Relaxed structures from a DFT study of an adlayer of CH3CH(CH2)CH3 on Al-terminated θ-CuAl2(001)

They can include metastable forms and reference structures, such as a clean host or a free molecule. Learned potentials proposed many of the starting structures, and made any amorphous part.

A slab (Al64C28Cu24H63), relaxed in rev-vdW-DF2 with the first 48 atoms held:
179
Lattice="12.0884 0 0 0 12.0884 0 0 0 27.5" pbc="T T F"
Al 3.979 0.957 6
Al 10.023 0.957 6
Al 0.957 2.065 6
Al 7.001 2.065 6
Al 5.088 3.979 6
Al 11.132 3.979 6
Al 2.065 5.088 6
Al 8.11 5.088 6
Al 3.979 7.001 6
Al 10.023 7.001 6
Al 0.957 8.11 6
Al 7.001 8.11 6
Al 5.088 10.023 6
Al 11.132 10.023 6
Al 2.065 11.132 6
Al 8.11 11.132 6
Cu 0 0 7.218
Cu 6.044 0 7.218
Cu 3.022 3.022 7.218
Cu 9.066 3.022 7.218
Cu 0 6.044 7.218
Cu 6.044 6.044 7.218
Cu 3.022 9.066 7.218
Cu 9.066 9.066 7.218
Al 2.065 0.957 8.435
Al 8.11 0.957 8.435
Al 5.088 2.065 8.435
Al 11.132 2.065 8.435
Al 0.957 3.979 8.435
Al 7.001 3.979 8.435
Al 3.979 5.088 8.435
Al 10.023 5.088 8.435
Al 2.065 7.001 8.435
Al 8.11 7.001 8.435
Al 5.088 8.11 8.435
Al 11.132 8.11 8.435
Al 0.957 10.023 8.435
Al 7.001 10.023 8.435
Al 3.979 11.132 8.435
Al 10.023 11.132 8.435
Cu 0 0 9.653
Cu 6.044 0 9.653
Cu 3.022 3.022 9.653
Cu 9.066 3.022 9.653
Cu 0 6.044 9.653
Cu 6.044 6.044 9.653
Cu 3.022 9.066 9.653
Cu 9.066 9.066 9.653
Al 6.983 8.165 10.731
Al 10.037 0.978 10.81
Al 0.926 2.095 10.813
Al 6.981 2.095 10.832
Al 5.137 3.938 10.815
Al 11.159 3.94 10.829
Al 8.107 5.1 10.81
Al 3.961 7 10.81
Al 10.045 7.018 10.802
Al 0.922 8.12 10.842
Al 5.102 10.03 10.757
Al 11.184 9.988 10.827
Al 2.074 11.136 10.832
Al 4.03 0.991 10.866
Al 2.028 5.043 10.868
Al 8.098 11.131 10.89
Cu 9.03 3.064 12.123
Cu 6.079 6.088 12.071
Cu 3.007 9.114 12.136
Cu 9.081 9.111 12.096
Cu 0.056 12.069 12.15
Cu 3.056 3.065 12.164
Cu 0.046 5.977 12.202
Cu 6.106 12.084 12.162
Al 2.176 0.972 12.979
Al 4.067 5.179 12.995
Al 9.933 5.176 12.958
Al 2.181 7.016 13.006
Al 5.298 8.334 12.973
Al 9.993 11.205 12.989
Al 8.12 0.988 13.092
Al 8.046 7.116 13.078
Al 4.104 11.13 13.101
Al 10.802 1.747 13.363
Al 4.981 1.872 13.433
Al 7.233 4.342 13.431
Al 10.749 7.766 13.366
Al 7.221 10.125 13.618
Al 1.502 10.504 13.61
Al 1.548 4.445 13.74
C 11.132 2.339 15.24
H 10.999 3.437 15.233
C 11.095 8.313 15.243
H 4.907 5.781 15.264
H 10.818 9.382 15.302
H 3.549 1.759 15.441
C 4.64 1.927 15.436
C 7.333 4.407 15.442
H 0.101 8.278 15.364
H 2.936 8.267 15.393
H 0.096 2.159 15.508
H 8.876 10.307 15.542
H 10.139 5.568 15.588
C 7.771 10.353 15.553
C 1.352 10.656 15.615
H 8.394 4.185 15.66
C 1.923 4.664 15.742
H 7.262 6.559 15.696
H 1.365 11.756 15.748
H 9.191 1.635 15.838
H 4.771 2.962 15.794
H 6.773 3.545 15.819
H 2.999 4.415 15.764
H 1.901 5.77 15.787
H 5.284 9.02 15.836
H 7.54 11.392 15.828
H 10.731 11.746 15.754
H 7.346 1.505 15.904
H 0.349 10.342 15.932
H 5.355 12.039 15.885
H 11.816 5.924 16.052
C 6.879 5.653 16.213
C 10.197 1.704 16.29
C 5.359 5.752 16.272
C 10.768 6.073 16.342
H 3.369 10.517 16.326
C 5.302 0.93 16.401
C 10.454 7.561 16.416
H 9.361 7.694 16.364
H 7.62 8.388 16.409
C 2.565 8.535 16.398
H 1.726 2.004 16.573
H 1.61 8.014 16.558
C 2.397 10.046 16.558
C 10.64 0.292 16.651
C 7.272 9.405 16.657
C 6.714 1.342 16.789
H 4.941 4.88 16.802
H 5.024 6.655 16.799
C 5.758 9.346 16.776
H 0.194 4.035 16.901
C 1.282 4.109 17.027
H 5.352 10.332 17.038
H 11.625 0.311 17.145
H 3.276 8.131 17.134
H 10.608 5.569 17.306
H 9.922 11.9 17.333
H 7.199 0.583 17.419
H 6.695 2.281 17.366
C 1.818 2.732 17.394
H 9.69 3.547 17.364
H 3.458 0.479 17.499
C 10.055 2.532 17.573
H 2.884 2.808 17.644
H 5.456 8.649 17.573
C 4.505 0.736 17.694
H 8.516 5.639 17.678
C 7.42 5.665 17.65
C 10.941 8.122 17.759
H 10.878 9.219 17.789
H 11.994 7.849 17.931
H 1.146 6.063 18.019
C 7.857 9.779 18.027
H 8.946 9.903 17.988
C 2.045 10.357 18.021
H 11.018 2.613 18.1
H 7.049 4.783 18.201
C 1.552 5.059 18.204
H 7.085 6.564 18.194
H 1.847 11.428 18.177
H 4.524 1.658 18.297
H 9.338 2.054 18.261
H 1.295 2.317 18.271
H 1.137 9.81 18.317
H 4.946 12.024 18.312
H 2.638 5.165 18.371
H 7.424 10.729 18.381
H 10.352 7.718 18.598
H 2.858 10.058 18.702
H 7.627 9.011 18.783
H 1.102 4.676 19.134

A slab (Al64C28Cu24H63), relaxed in rev-vdW-DF2 with the first 48 atoms held:
179
Lattice="12.0884 0 0 0 12.0884 0 0 0 27.5" pbc="T T F"
Al 3.979 0.957 6
Al 10.023 0.957 6
Al 0.957 2.065 6
Al 7.001 2.065 6
Al 5.088 3.979 6
Al 11.132 3.979 6
Al 2.065 5.088 6
Al 8.11 5.088 6
Al 3.979 7.001 6
Al 10.023 7.001 6
Al 0.957 8.11 6
Al 7.001 8.11 6
Al 5.088 10.023 6
Al 11.132 10.023 6
Al 2.065 11.132 6
Al 8.11 11.132 6
Cu 0 0 7.218
Cu 6.044 0 7.218
Cu 3.022 3.022 7.218
Cu 9.066 3.022 7.218
Cu 0 6.044 7.218
Cu 6.044 6.044 7.218
Cu 3.022 9.066 7.218
Cu 9.066 9.066 7.218
Al 2.065 0.957 8.435
Al 8.11 0.957 8.435
Al 5.088 2.065 8.435
Al 11.132 2.065 8.435
Al 0.957 3.979 8.435
Al 7.001 3.979 8.435
Al 3.979 5.088 8.435
Al 10.023 5.088 8.435
Al 2.065 7.001 8.435
Al 8.11 7.001 8.435
Al 5.088 8.11 8.435
Al 11.132 8.11 8.435
Al 0.957 10.023 8.435
Al 7.001 10.023 8.435
Al 3.979 11.132 8.435
Al 10.023 11.132 8.435
Cu 0 0 9.653
Cu 6.044 0 9.653
Cu 3.022 3.022 9.653
Cu 9.066 3.022 9.653
Cu 0 6.044 9.653
Cu 6.044 6.044 9.653
Cu 3.022 9.066 9.653
Cu 9.066 9.066 9.653
Al 0.948 2.108 10.721
Al 11.145 3.973 10.738
Al 0.946 8.16 10.713
Al 11.154 10.038 10.736
Al 5.154 3.926 10.818
Al 2.059 5.073 10.849
Al 9.984 6.969 10.801
Al 6.957 8.156 10.807
Al 5.109 10.019 10.848
Al 8.074 11.123 10.842
Al 4.016 0.967 10.865
Al 9.964 0.964 10.861
Al 8.025 5.028 10.889
Al 4.01 7.034 10.869
Al 2.055 11.12 10.871
Al 7.007 2.028 10.972
Cu -0.001 0.035 12.085
Cu 12.08 6.059 12.075
Cu 9.112 9.081 12.062
Cu 3.011 3.018 12.156
Cu 9.011 3.032 12.197
Cu 6.032 6.094 12.203
Cu 3.002 9.071 12.198
Cu 6.067 12.07 12.228
Al 11.379 2.324 12.908
Al 11.406 8.364 12.904
Al 3.898 5.077 12.997
Al 10.087 5.139 13.042
Al 1.991 6.984 13.017
Al 8.207 7.073 13.009
Al 10.045 11.224 13.002
Al 1.968 1.001 13.088
Al 3.877 11.146 13.056
Al 8.13 1.054 13.477
Al 7.537 10.372 13.479
Al 4.604 1.664 13.567
Al 1.11 4.289 13.58
Al 1.082 10.368 13.619
Al 7.54 4.576 13.7
Al 4.539 7.651 13.664
H 9.978 9.124 15.133
H 10.761 2.103 15.184
H 0.729 7.192 15.274
H 6.742 8.809 15.321
C 7.205 9.81 15.365
C 8 1.113 15.482
H 11.717 4.218 15.542
H 0.634 0.99 15.621
C 4.827 1.55 15.558
C 0.729 4.342 15.562
C 7.001 4.592 15.647
H 5.909 4.738 15.575
C 0.809 10.313 15.614
H 5.067 0.476 15.678
H 7.443 2.02 15.728
H 4.349 6.268 15.716
C 4.61 7.342 15.669
H 11.795 10.238 15.691
H 6.404 10.481 15.717
H 7.338 0.279 15.764
H 5.739 2.083 15.845
H 9.524 3.193 15.826
H 3.558 4.001 15.8
H 4.093 10.112 15.833
H 1.112 3.376 15.939
H 9.065 7.797 15.868
H 1.175 9.302 15.854
H 5.654 7.404 16.013
C 10.126 2.308 16.066
H 7.129 3.593 16.088
H 9.651 5.42 16.06
H 11.353 6.611 16.078
C 9.454 8.81 16.051
H 9.82 0.196 16.178
H 2.751 1.645 16.174
H 7.418 6.625 16.245
C 0.346 6.761 16.216
H 2.678 8.093 16.246
C 9.236 1.114 16.374
C 8.336 9.781 16.41
H 8.784 10.782 16.46
H 2.373 11.477 16.539
C 0.563 0.524 16.62
C 3.739 1.956 16.551
C 1.045 5.455 16.566
H 2.131 5.644 16.56
C 3.708 8.111 16.64
C 3.737 3.465 16.749
C 7.556 5.61 16.661
C 1.299 11.288 16.688
H 11.589 0.353 16.831
C 4.15 9.561 16.789
H 10.806 2.56 16.891
H 10.203 8.744 16.856
C 9.036 5.431 16.974
H 0.483 7.518 17.005
H 4.711 3.787 17.145
H 5.188 9.597 17.141
H 0.939 1.247 17.362
H 2.966 3.775 17.466
H 9.207 4.485 17.509
H 3.536 10.088 17.527
H 9.4 6.246 17.619
H 4.011 0.186 17.823
H 5.702 5.682 17.831
H 7.316 8.469 17.835
C 7.796 9.461 17.811
C 8.833 1.118 17.856
C 3.98 1.282 17.91
H 11.628 4.908 18.044
C 0.632 5.033 17.986
C 6.775 5.519 17.979
H 3.467 6.394 17.999
C 3.688 7.47 18.037
H 8.159 0.281 18.094
H 8.299 2.052 18.103
H 7.049 10.203 18.136
C 1.08 10.69 18.087
H 1.547 9.7 18.193
H 4.948 1.611 18.324
H 1.088 4.075 18.279
H -0.001 10.565 18.272
H 6.908 4.517 18.423
H 9.715 1.051 18.515
H 4.665 7.597 18.531
H 3.194 1.548 18.637
H 8.611 9.458 18.554
H 0.924 5.792 18.73
H 7.139 6.257 18.712
H 2.93 7.948 18.678
H 1.482 11.347 18.877

A slab (Al64C28Cu24H63), relaxed in rev-vdW-DF2 with the first 48 atoms held:
179
Lattice="12.0884 0 0 0 12.0884 0 0 0 27.5" pbc="T T F"
Al 3.979 0.957 6
Al 10.023 0.957 6
Al 0.957 2.065 6
Al 7.001 2.065 6
Al 5.088 3.979 6
Al 11.132 3.979 6
Al 2.065 5.088 6
Al 8.11 5.088 6
Al 3.979 7.001 6
Al 10.023 7.001 6
Al 0.957 8.11 6
Al 7.001 8.11 6
Al 5.088 10.023 6
Al 11.132 10.023 6
Al 2.065 11.132 6
Al 8.11 11.132 6
Cu 0 0 7.218
Cu 6.044 0 7.218
Cu 3.022 3.022 7.218
Cu 9.066 3.022 7.218
Cu 0 6.044 7.218
Cu 6.044 6.044 7.218
Cu 3.022 9.066 7.218
Cu 9.066 9.066 7.218
Al 2.065 0.957 8.435
Al 8.11 0.957 8.435
Al 5.088 2.065 8.435
Al 11.132 2.065 8.435
Al 0.957 3.979 8.435
Al 7.001 3.979 8.435
Al 3.979 5.088 8.435
Al 10.023 5.088 8.435
Al 2.065 7.001 8.435
Al 8.11 7.001 8.435
Al 5.088 8.11 8.435
Al 11.132 8.11 8.435
Al 0.957 10.023 8.435
Al 7.001 10.023 8.435
Al 3.979 11.132 8.435
Al 10.023 11.132 8.435
Cu 0 0 9.653
Cu 6.044 0 9.653
Cu 3.022 3.022 9.653
Cu 9.066 3.022 9.653
Cu 0 6.044 9.653
Cu 6.044 6.044 9.653
Cu 3.022 9.066 9.653
Cu 9.066 9.066 9.653
Al 10.004 0.89 10.726
Al 8.189 5.142 10.712
Al 4.004 0.953 10.778
Al 0.964 2.084 10.837
Al 6.97 2.082 10.825
Al 3.948 6.957 10.772
Al 0.934 8.089 10.769
Al 7.01 8.161 10.814
Al 11.107 10.037 10.833
Al 5.064 10.071 10.847
Al 2.1 11.128 10.784
Al 5.037 4.048 10.899
Al 11.114 3.993 10.87
Al 2.021 5.03 10.88
Al 10.116 7.056 10.881
Al 8.083 11.047 10.871
Cu 9.055 2.981 12.082
Cu 6.035 6.098 12.128
Cu 3.029 9.056 12.108
Cu 0.043 12.038 12.114
Cu 3.046 3.047 12.176
Cu 12.061 5.968 12.212
Cu 6.084 12.044 12.21
Cu 9.165 9.07 12.258
Al 8.33 6.746 12.949
Al 2.336 0.728 12.985
Al 8.44 0.72 12.976
Al 11.248 2.113 12.977
Al 7.012 4.001 13.03
Al 2.253 6.832 13.011
Al 5.295 8.31 12.977
Al 0.781 9.736 12.958
Al 5.152 2.103 13.089
Al 1.128 4.017 13.465
Al 10.046 4.696 13.647
Al 7.312 10.215 13.603
Al 4.163 10.876 13.616
Al 11.013 7.75 13.674
Al 4.229 5.127 13.769
Al 10.394 11.019 13.758
H 7.773 7.7 15.078
H 1.506 1.579 15.252
H 7.825 2.445 15.319
H 11.902 0.013 15.383
C 1.17 4.38 15.431
H 1.497 7.655 15.483
H 3.149 9.575 15.491
H 4.431 1.063 15.592
C 9.843 4.295 15.632
H 0.104 4.595 15.587
H 7.806 5.05 15.629
H 1.681 5.343 15.58
C 3.917 10.369 15.56
H 12.039 10.376 15.61
C 7.425 10.485 15.599
C 11.303 11.198 15.592
C 4.762 4.877 15.725
H 5.822 5.19 15.748
C 10.746 7.731 15.679
H 6.145 8.01 15.713
H 4.79 3.774 15.813
H 6.438 10.916 15.83
H 8.136 11.296 15.809
H 10.301 3.317 15.857
H 9.808 7.185 15.874
H 10.512 8.793 15.861
H 12.061 2.01 16.048
C 7.207 7.97 15.991
H 4.816 9.872 15.958
H 10.463 5.044 16.147
H 9.275 0.742 16.191
C 1.065 1.983 16.183
C 8.426 4.354 16.237
H 2.431 11.769 16.18
C 7.733 2.992 16.274
H 4.151 7.552 16.403
H 6.664 3.09 16.506
H 2.698 3.3 16.502
C 1.598 3.366 16.492
C 1.08 7.929 16.471
H 1.03 9.028 16.509
C 7.713 9.298 16.534
C 3.425 11.446 16.538
C 4.33 0.591 16.588
H 11.945 6.205 16.615
H 8.804 9.189 16.608
H 7.347 7.15 16.708
C 11.804 7.292 16.702
H 2.972 5.366 16.844
H 5.344 0.331 16.936
H 1.293 1.271 16.988
C 4.056 5.44 16.981
C 10.648 11.328 16.978
C 9.842 0.528 17.107
H 8.187 2.371 17.057
H 9.958 10.482 17.117
H 1.801 7.603 17.233
H 3.928 1.352 17.275
H 10.502 1.391 17.291
C 4.354 6.907 17.271
H 5.401 7.043 17.572
C 8.475 4.912 17.665
H 8.888 5.929 17.685
H 9.128 0.478 17.946
H 0.007 3.766 17.923
C 1.11 3.785 17.889
H 6.098 9.598 17.977
C 7.198 9.555 17.956
H 2.623 9.983 17.96
C 3.252 10.884 17.956
H 0.224 0.054 18.138
H 4.183 3.545 18.094
H 7.476 4.939 18.126
H 3.732 7.268 18.106
C 11.332 7.557 18.141
H 0.221 10.372 18.061
C 11.663 11.256 18.129
C 4.417 4.612 18.225
H 1.43 4.804 18.153
H 9.12 4.274 18.293
H 11.123 8.624 18.303
H 7.579 10.513 18.344
H 5.493 4.691 18.443
H 10.413 7 18.37
H 4.23 10.613 18.384
H 7.517 8.756 18.646
H 2.789 11.627 18.627
H 1.484 3.099 18.667
H 0.012 7.248 18.87
H 3.87 4.973 19.111
H 11.142 11.219 19.1

A slab (Al64C32Cu24H72), relaxed in rev-vdW-DF2 with the first 48 atoms held:
192
Lattice="12.0884 0 0 0 12.0884 0 0 0 27.5" pbc="T T F"
Al 3.979 0.957 6
Al 10.023 0.957 6
Al 0.957 2.065 6
Al 7.001 2.065 6
Al 5.088 3.979 6
Al 11.132 3.979 6
Al 2.065 5.088 6
Al 8.11 5.088 6
Al 3.979 7.001 6
Al 10.023 7.001 6
Al 0.957 8.11 6
Al 7.001 8.11 6
Al 5.088 10.023 6
Al 11.132 10.023 6
Al 2.065 11.132 6
Al 8.11 11.132 6
Cu 0 0 7.218
Cu 6.044 0 7.218
Cu 3.022 3.022 7.218
Cu 9.066 3.022 7.218
Cu 0 6.044 7.218
Cu 6.044 6.044 7.218
Cu 3.022 9.066 7.218
Cu 9.066 9.066 7.218
Al 2.065 0.957 8.435
Al 8.11 0.957 8.435
Al 5.088 2.065 8.435
Al 11.132 2.065 8.435
Al 0.957 3.979 8.435
Al 7.001 3.979 8.435
Al 3.979 5.088 8.435
Al 10.023 5.088 8.435
Al 2.065 7.001 8.435
Al 8.11 7.001 8.435
Al 5.088 8.11 8.435
Al 11.132 8.11 8.435
Al 0.957 10.023 8.435
Al 7.001 10.023 8.435
Al 3.979 11.132 8.435
Al 10.023 11.132 8.435
Cu 0 0 9.653
Cu 6.044 0 9.653
Cu 3.022 3.022 9.653
Cu 9.066 3.022 9.653
Cu 0 6.044 9.653
Cu 6.044 6.044 9.653
Cu 3.022 9.066 9.653
Cu 9.066 9.066 9.653
Al 9.996 0.883 10.789
Al 0.953 2.105 10.755
Al 6.977 2.053 10.759
Al 5.062 3.997 10.844
Al 8.18 5.114 10.798
Al 3.952 6.928 10.789
Al 0.932 8.097 10.759
Al 6.997 8.149 10.755
Al 11.106 10.041 10.844
Al 2.136 11.159 10.798
Al 4.056 1.017 10.9
Al 11.103 4.022 10.878
Al 2.003 5.016 10.909
Al 10.1 7.061 10.9
Al 5.059 10.066 10.878
Al 8.048 11.06 10.909
Cu 9.074 2.996 12.105
Cu 6.083 6.003 12.081
Cu 3.03 9.04 12.105
Cu 0.038 12.047 12.081
Cu 3.087 3.069 12.22
Cu 12.052 6.002 12.247
Cu 9.131 9.114 12.22
Cu 6.008 12.046 12.247
Al 2.189 0.838 12.974
Al 8.271 0.808 12.993
Al 11.37 2.188 12.966
Al 6.815 3.663 12.989
Al 2.227 6.852 12.993
Al 8.233 6.882 12.974
Al 5.326 8.232 12.966
Al 0.771 9.708 12.989
Al 10.017 4.861 13.54
Al 3.973 10.905 13.54
Al 1.18 4.049 13.636
Al 4.232 5.063 13.584
Al 7.224 10.093 13.636
Al 10.276 11.107 13.584
Al 4.88 1.782 13.723
Al 10.924 7.827 13.722
H 11.768 0.149 15.197
H 5.724 6.193 15.197
C 5.05 5.348 15.433
H 7.787 5.727 15.39
C 11.095 11.393 15.433
H 1.743 11.771 15.39
H 10.851 3.535 15.537
C 10.189 4.411 15.494
H 2.147 5.362 15.535
H 4.807 9.58 15.537
C 4.145 10.456 15.494
H 8.191 11.406 15.535
H 8.947 1.005 15.615
H 3.23 1.63 15.645
H 5.714 4.488 15.606
C 1.323 4.64 15.559
H 2.903 7.049 15.615
H 9.274 7.674 15.645
H 11.758 10.532 15.606
C 7.367 10.684 15.559
C 4.269 1.993 15.655
H 4.181 3.093 15.673
H 0.432 5.276 15.664
C 10.313 8.038 15.655
H 10.226 9.138 15.673
H 6.476 11.32 15.664
H 0.756 1.918 15.923
H 10.786 5.246 15.882
H 6.801 7.963 15.923
H 4.742 11.29 15.882
H 6.968 1.732 16.095
H 8.408 3.359 16.071
H 0.924 7.776 16.095
H 2.364 9.403 16.071
H 10.364 1.767 16.314
H 4.32 7.811 16.314
C 8.99 4.226 16.42
C 8.105 5.455 16.41
C 2.946 10.271 16.421
C 2.061 11.499 16.41
C 9.611 0.994 16.495
C 3.567 7.038 16.495
C 4.245 5.694 16.687
C 10.289 11.738 16.687
H 2.61 0.261 16.828
H 2.567 3.453 16.813
C 1.516 3.768 16.81
H 3.48 4.927 16.816
H 8.654 6.305 16.828
H 8.611 9.497 16.813
C 7.561 9.813 16.81
H 9.524 10.971 16.816
C 4.981 1.548 16.94
C 0.717 2.483 16.869
C 11.026 7.592 16.94
C 6.761 8.527 16.869
H 5.032 0.448 16.963
C 6.409 2.06 16.984
H 6.428 3.158 17.009
H 7.209 5.314 17.017
H 11.077 6.492 16.963
C 0.365 8.104 16.984
H 0.383 9.203 17.009
H 1.165 11.358 17.018
H 11.758 2.684 17.11
H 5.713 8.728 17.11
H 9.018 1.285 17.369
H 2.973 7.329 17.37
H 1.112 1.835 17.665
H 7.156 7.879 17.665
H 6.939 1.695 17.877
C 9.396 3.998 17.89
H 0.895 7.74 17.877
C 3.352 10.043 17.89
H 10.069 3.146 18.036
C 5.012 5.702 18.022
H 4.025 9.19 18.036
C 11.056 11.746 18.022
H 11.794 0.467 18.079
C 1.266 4.568 18.098
H 1.87 5.484 18.142
H 5.75 6.511 18.079
C 7.31 10.612 18.098
H 7.914 11.529 18.142
C 4.247 1.966 18.225
H 5.531 4.752 18.209
H 0.206 4.861 18.166
C 10.291 8.01 18.225
H 11.575 10.796 18.209
H 6.251 10.905 18.166
H 3.223 1.567 18.272
H 4.185 3.06 18.313
H 9.904 4.896 18.28
H 9.268 7.611 18.272
H 10.229 9.104 18.313
H 3.86 10.94 18.28
H 8.502 3.83 18.514
H 2.459 9.874 18.514
H 4.297 5.85 18.849
H 10.341 11.895 18.849
H 1.502 3.96 18.988
H 7.546 10.005 18.988
H 4.789 1.591 19.109
H 10.834 7.635 19.109

A slab (Al64C32Cu24H72), relaxed in rev-vdW-DF2 with the first 48 atoms held:
192
Lattice="12.0884 0 0 0 12.0884 0 0 0 27.5" pbc="T T F"
Al 3.979 0.957 6
Al 10.023 0.957 6
Al 0.957 2.065 6
Al 7.001 2.065 6
Al 5.088 3.979 6
Al 11.132 3.979 6
Al 2.065 5.088 6
Al 8.11 5.088 6
Al 3.979 7.001 6
Al 10.023 7.001 6
Al 0.957 8.11 6
Al 7.001 8.11 6
Al 5.088 10.023 6
Al 11.132 10.023 6
Al 2.065 11.132 6
Al 8.11 11.132 6
Cu 0 0 7.218
Cu 6.044 0 7.218
Cu 3.022 3.022 7.218
Cu 9.066 3.022 7.218
Cu 0 6.044 7.218
Cu 6.044 6.044 7.218
Cu 3.022 9.066 7.218
Cu 9.066 9.066 7.218
Al 2.065 0.957 8.435
Al 8.11 0.957 8.435
Al 5.088 2.065 8.435
Al 11.132 2.065 8.435
Al 0.957 3.979 8.435
Al 7.001 3.979 8.435
Al 3.979 5.088 8.435
Al 10.023 5.088 8.435
Al 2.065 7.001 8.435
Al 8.11 7.001 8.435
Al 5.088 8.11 8.435
Al 11.132 8.11 8.435
Al 0.957 10.023 8.435
Al 7.001 10.023 8.435
Al 3.979 11.132 8.435
Al 10.023 11.132 8.435
Cu 0 0 9.653
Cu 6.044 0 9.653
Cu 3.022 3.022 9.653
Cu 9.066 3.022 9.653
Cu 0 6.044 9.653
Cu 6.044 6.044 9.653
Cu 3.022 9.066 9.653
Cu 9.066 9.066 9.653
Al 0.918 2.127 10.703
Al 6.972 2.078 10.744
Al 5.148 9.971 10.711
Al 10 0.876 10.833
Al 8.172 5.111 10.764
Al 3.955 6.947 10.791
Al 7.052 8.102 10.781
Al 2.07 11.139 10.771
Al 4.015 1.021 10.879
Al 5.056 4.008 10.851
Al 11.102 4.043 10.854
Al 2.006 5.025 10.911
Al 10.119 7.077 10.875
Al 0.934 8.119 10.889
Al 11.134 10.02 10.948
Al 8.094 11.049 10.913
Cu 9.07 3.016 12.089
Cu 6.032 6.001 12.127
Cu 3.035 9.045 12.09
Cu 12.081 12.034 12.125
Cu 6.061 12.073 12.128
Cu 3.118 3.081 12.227
Cu 12.084 6.006 12.263
Cu 9.152 9.062 12.262
Al 11.391 2.242 12.899
Al 8.223 6.744 12.949
Al 5.365 8.319 12.944
Al 3.977 11.16 12.919
Al 8.188 0.886 13.004
Al 2.07 0.996 12.995
Al 6.818 3.698 12.987
Al 2.289 6.835 13.011
Al 1.411 10.428 13.481
Al 1.225 4.07 13.617
Al 10.077 4.723 13.629
Al 7.262 10.223 13.582
Al 10.157 11.132 13.58
Al 4.98 1.787 13.656
Al 4.197 5.062 13.733
Al 10.681 7.5 13.712
H 10.595 0.805 15.128
H 7.581 5.411 15.147
H 4.182 10.948 15.101
H 1.663 8.739 15.346
H 1.086 1.637 15.425
H 10.285 2.921 15.411
H 3.892 9.21 15.388
C 1.419 9.816 15.402
H 11.865 11.744 15.415
C 10.769 11.831 15.404
H 3.247 1.257 15.473
C 10.047 3.991 15.524
H 5.574 6.118 15.45
H 7.156 7.843 15.486
C 7.182 10.703 15.541
C 4.25 1.712 15.552
C 1.329 4.454 15.592
C 4.94 5.232 15.631
C 10.441 8.07 15.642
H 9.342 8.169 15.582
H 6.171 11.134 15.586
H 4.066 2.795 15.681
H 5.644 4.388 15.712
H 0.405 5.033 15.747
H 2.124 5.199 15.722
H 10.799 9.108 15.733
H 7.853 11.556 15.718
H 0.404 9.879 15.803
C 3.838 10.207 15.85
H 6.946 1.54 16.089
H 8.128 3.291 16.149
H 10.906 4.42 16.055
C 8.045 5.413 16.147
H 2.99 7.041 16.134
H 5.626 8.463 16.105
H 8.71 6.277 16.196
C 2.429 10.504 16.338
H 2.26 11.596 16.3
C 0.778 2.066 16.396
H 11.78 2.189 16.361
C 8.797 4.126 16.405
H 0.826 7.068 16.428
C 6.685 8.339 16.351
H 5.063 0.098 16.722
H 8.937 1.303 16.668
H 2.549 3.131 16.736
C 1.482 3.377 16.683
H 10.588 6.203 16.703
H 8.437 9.434 16.718
C 7.363 9.663 16.654
H 4.568 10.247 16.664
C 4.941 1.185 16.813
H 9.395 10.849 16.77
C 10.186 11.601 16.821
H 7.244 5.557 16.877
C 10.802 7.262 16.904
C 6.325 1.783 16.965
H 6.264 2.877 17.038
C 4.21 5.42 16.974
H 3.45 4.638 17.066
C 3.521 6.778 17.063
H 1.009 1.321 17.173
H 6.756 7.654 17.207
C 0.185 7.341 17.273
H 4.262 7.565 17.255
C 9.593 0.796 17.385
H 10.408 1.485 17.642
H 0.465 8.35 17.596
H 11.608 10.115 17.565
C 2.373 10.085 17.82
C 11.202 11.092 17.838
H 6.838 1.413 17.864
C 9.113 4.054 17.91
H 2.794 6.801 17.888
H 2.618 9.021 17.937
H 12.038 11.8 17.941
H 3.104 1.013 18.006
H 8.884 7.488 17.966
C 6.961 10.188 18.041
C 4.119 1.43 18.088
C 1.073 3.886 18.072
H 0.003 4.149 18.099
H 0.407 6.654 18.103
C 9.956 7.669 18.123
H 5.874 10.351 18.126
H 9.743 3.199 18.173
H 5.646 4.316 18.242
H 9.639 4.966 18.232
C 5.098 5.268 18.223
H 9.021 0.61 18.307
H 4.026 2.506 18.303
H 5.83 6.086 18.309
H 1.402 10.265 18.287
H 7.455 11.145 18.262
H 1.645 4.78 18.362
H 10.087 8.735 18.359
H 3.124 10.66 18.386
H 8.184 3.987 18.5
H 1.248 3.111 18.838
H 7.246 9.467 18.826
H 10.729 10.989 18.83
H 4.608 0.96 18.957
H 10.265 7.094 19.011
H 4.468 5.304 19.128
